Crystal record: Fr3LuF6 (I4/m)

The starting structure is a guess, made by putting other elements into another crystal's structure, with its cell estimated from like compounds, by learned potentials and a fit to DFT's volumes.

Our DFT code relaxed the cell in r2SCAN, with our DFT code's soft PAW datasets, plane waves to 500 eV, Gaussian smearing of 0.02 eV. That geometry also served for the hybrid HSE06 (VASP). A copy was also relaxed with PBEsol (our DFT code) and the machine-learned potential PET-MAD-S 1.6+D3(BJ).

Computing times, on virtual CPUs of a shared AMD EPYC server
Method | k-points | One run
r2SCAN (our DFT code) | 5×5×5 | 70 s on 1 CPU
PBEsol (our DFT code) | 5×5×5 | 40 s on 1 CPU
r2SCAN+D3(BJ) (our DFT code) | 5×5×5 | 36 s on 1 CPU
HSE06 (VASP) | 3×3×3 | not given
HSE12s (VASP) | 3×3×3 | not given
HSE06+BSE (VASP) | 4×4×4 | not given
PET-MAD-S 1.6+D3(BJ) | n/a | under 1 s on 1 CPU
One run is the wall time to compute the 10-atom cell from scratch, at fixed geometry with those k-points, plus any analysis of its bands, orbitals and charges, which differs between methods. The time of a method with +BSE in its name includes its semilocal bands and screening, but not the run whose gap it borrows.

The crystal is tetragonal, I4/m (No. 87), with a = 6.909 Å, c = 10.197 Å. Its sites are F 4e (0, 0, 0.2899), 8h (0.220, 0.369, 0); Lu 2b (0, 0, 1/2); Fr 2a (0, 0, 0), 4d (0, 1/2, 1/4). Lu has 6 F at 2.13 to 2.14 Å.

Property | Method and value
Band gap (eV) | r2SCAN gives 5.31, HSE06 gives 7.26, PBEsol gives 4.74
Formation energy (eV/atom) | r2SCAN gives −3.500, PBEsol gives −3.231, PET-MAD-S 1.6+D3(BJ) gives −3.489
Volume per atom (Å³) | r2SCAN gives 24.34, PBEsol gives 23.82, PET-MAD-S 1.6+D3(BJ) gives 24.74
Mean static permittivity | r2SCAN gives 10.4
Bulk modulus (GPa) | PET-MAD-S 1.6+D3(BJ) gives 32
Harmonic-mean electron mass (m_e) | r2SCAN gives 0.398, PBEsol gives 0.384
Mean electronic permittivity | r2SCAN gives 2.30, PBEsol gives 2.44

In r2SCAN the gap is nearly direct; the valence edge is mainly Lu f and F p; the conduction edge is mainly Fr s. BEEF-vdW in the program VASP disagrees on the volume per atom, giving 26.57 Å³.

At 0 K, r2SCAN finds a vibration that is very soft or unstable.